Relaxed structures from a DFT study of the Al adatom on Al-terminated D022 Al3Nb(110)

They can include metastable forms and reference structures, such as a clean host or a free molecule. Learned potentials proposed many of the starting structures, and made any amorphous part.

The clean face (12 Al and 4 Nb atoms), relaxed in r2SCAN with the first 8 atoms held:
16
Lattice="5.0744 0 0 2.1769 4.5838 0 0 0 24" pbc="T T F"
Al 0 0 6.5
Nb 3.626 2.292 6.5
Al 2.537 0 7.856
Al 1.088 2.292 7.856
Nb 0 0 9.211
Al 3.626 2.292 9.211
Al 2.537 0 10.567
Al 1.088 2.292 10.567
Al 0 0 11.912
Nb 3.626 2.292 11.937
Al 2.537 0 13.25
Al 1.088 2.292 13.25
Nb 0 0 14.643
Al 3.626 2.292 14.834
Al 2.537 0 15.868
Al 1.088 2.292 15.868

A slab (48 Al and 16 Nb atoms), relaxed in r2SCAN with the first 32 atoms held:
64
Lattice="10.1489 0 0 4.3537 9.1676 0 0 0 24" pbc="T T F"
Al 0 0 6.5
Al 5.074 0 6.5
Nb 3.626 2.292 6.5
Nb 8.7 2.292 6.5
Al 2.177 4.584 6.5
Al 7.251 4.584 6.5
Nb 5.803 6.876 6.5
Nb 10.877 6.876 6.5
Al 2.537 0 7.856
Al 7.612 0 7.856
Al 1.088 2.292 7.856
Al 6.163 2.292 7.856
Al 4.714 4.584 7.856
Al 9.789 4.584 7.856
Al 3.265 6.876 7.856
Al 8.34 6.876 7.856
Nb 0 0 9.211
Nb 5.074 0 9.211
Al 3.626 2.292 9.211
Al 8.7 2.292 9.211
Nb 2.177 4.584 9.211
Nb 7.251 4.584 9.211
Al 5.803 6.876 9.211
Al 10.877 6.876 9.211
Al 2.537 0 10.567
Al 7.612 0 10.567
Al 1.088 2.292 10.567
Al 6.163 2.292 10.567
Al 4.714 4.584 10.567
Al 9.789 4.584 10.567
Al 3.265 6.876 10.567
Al 8.34 6.876 10.567
Al 0 0 11.911
Al 5.074 0 11.911
Nb 3.626 2.292 11.938
Nb 8.7 2.292 11.938
Al 2.177 4.584 11.911
Al 7.251 4.584 11.911
Nb 5.803 6.876 11.938
Nb 10.877 6.876 11.938
Al 2.537 0 13.251
Al 7.612 0 13.251
Al 1.088 2.292 13.251
Al 6.163 2.292 13.251
Al 4.714 4.584 13.251
Al 9.789 4.584 13.251
Al 3.265 6.876 13.251
Al 8.34 6.876 13.251
Nb 0 0 14.645
Nb 5.074 0 14.645
Nb 2.177 4.584 14.645
Nb 7.251 4.584 14.645
Al 3.626 2.292 14.832
Al 8.7 2.292 14.832
Al 5.803 6.876 14.832
Al 10.877 6.876 14.832
Al 2.537 0 15.869
Al 7.612 0 15.869
Al 1.088 2.292 15.869
Al 6.163 2.292 15.869
Al 4.714 4.584 15.869
Al 9.789 4.584 15.869
Al 3.265 6.876 15.869
Al 8.34 6.876 15.869

A slab (49 Al and 16 Nb atoms), relaxed in r2SCAN with the first 32 atoms held:
65
Lattice="10.1489 0 0 4.3537 9.1676 0 0 0 24" pbc="T T F"
Al 0 0 6.5
Al 5.074 0 6.5
Nb 3.626 2.292 6.5
Nb 8.7 2.292 6.5
Al 2.177 4.584 6.5
Al 7.251 4.584 6.5
Nb 5.803 6.876 6.5
Nb 10.877 6.876 6.5
Al 2.537 0 7.856
Al 7.612 0 7.856
Al 1.088 2.292 7.856
Al 6.163 2.292 7.856
Al 4.714 4.584 7.856
Al 9.789 4.584 7.856
Al 3.265 6.876 7.856
Al 8.34 6.876 7.856
Nb 0 0 9.211
Nb 5.074 0 9.211
Al 3.626 2.292 9.211
Al 8.7 2.292 9.211
Nb 2.177 4.584 9.211
Nb 7.251 4.584 9.211
Al 5.803 6.876 9.211
Al 10.877 6.876 9.211
Al 2.537 0 10.567
Al 7.612 0 10.567
Al 1.088 2.292 10.567
Al 6.163 2.292 10.567
Al 4.714 4.584 10.567
Al 9.789 4.584 10.567
Al 3.265 6.876 10.567
Al 8.34 6.876 10.567
Nb 3.626 2.292 11.895
Al 7.259 4.588 11.918
Al 12.32 4.592 11.909
Nb 10.877 6.875 11.943
Al 9.434 9.159 11.909
Al 14.495 9.163 11.918
Nb 8.7 2.292 11.95
Nb 5.803 6.876 11.95
Al 6.172 2.291 13.26
Al 11.229 2.293 13.26
Al 4.717 4.592 13.261
Al 9.789 4.587 13.26
Al 8.344 6.874 13.26
Al 13.41 6.877 13.26
Al 6.888 9.159 13.261
Al 11.965 9.163 13.26
Al 3.626 2.292 14.547
Nb 0.005 0.004 14.641
Nb 5.07 0.008 14.647
Nb 2.181 4.576 14.647
Nb 7.245 4.58 14.641
Al 8.7 2.292 14.857
Al 5.802 6.876 14.859
Al 10.877 6.876 14.854
Al 2.535 0.023 15.93
Al 1.108 2.282 15.927
Al 6.143 2.304 15.928
Al 4.715 4.562 15.93
Al 9.778 4.591 15.882
Al 8.341 6.865 15.883
Al 13.412 6.888 15.884
Al 11.975 9.161 15.883
Al 3.624 2.293 17.165

A slab (49 Al and 16 Nb atoms), relaxed in r2SCAN with the first 32 atoms held:
65
Lattice="10.1489 0 0 4.3537 9.1676 0 0 0 24" pbc="T T F"
Al 0 0 6.5
Al 5.074 0 6.5
Nb 3.626 2.292 6.5
Nb 8.7 2.292 6.5
Al 2.177 4.584 6.5
Al 7.251 4.584 6.5
Nb 5.803 6.876 6.5
Nb 10.877 6.876 6.5
Al 2.537 0 7.856
Al 7.612 0 7.856
Al 1.088 2.292 7.856
Al 6.163 2.292 7.856
Al 4.714 4.584 7.856
Al 9.789 4.584 7.856
Al 3.265 6.876 7.856
Al 8.34 6.876 7.856
Nb 0 0 9.211
Nb 5.074 0 9.211
Al 3.626 2.292 9.211
Al 8.7 2.292 9.211
Nb 2.177 4.584 9.211
Nb 7.251 4.584 9.211
Al 5.803 6.876 9.211
Al 10.877 6.876 9.211
Al 2.537 0 10.567
Al 7.612 0 10.567
Al 1.088 2.292 10.567
Al 6.163 2.292 10.567
Al 4.714 4.584 10.567
Al 9.789 4.584 10.567
Al 3.265 6.876 10.567
Al 8.34 6.876 10.567
Nb 3.625 2.292 11.895
Al 7.258 4.589 11.917
Al 12.32 4.593 11.909
Nb 10.877 6.876 11.943
Al 9.433 9.159 11.909
Al 14.495 9.163 11.917
Nb 8.7 2.292 11.95
Nb 5.802 6.876 11.95
Al 6.171 2.291 13.26
Al 11.228 2.294 13.26
Al 4.716 4.593 13.26
Al 9.789 4.588 13.26
Al 8.343 6.875 13.26
Al 13.41 6.878 13.26
Al 6.888 9.16 13.26
Al 11.965 9.164 13.26
Al 3.625 2.293 14.548
Nb 0.006 0.005 14.641
Nb 5.069 0.008 14.646
Nb 2.181 4.577 14.646
Nb 7.244 4.58 14.641
Al 8.7 2.293 14.857
Al 5.802 6.876 14.857
Al 10.877 6.876 14.855
Al 2.536 0.023 15.929
Al 1.108 2.282 15.929
Al 6.142 2.303 15.928
Al 4.714 4.562 15.929
Al 9.778 4.591 15.883
Al 8.341 6.864 15.883
Al 13.412 6.888 15.883
Al 11.975 9.162 15.883
Al 3.625 2.292 17.165
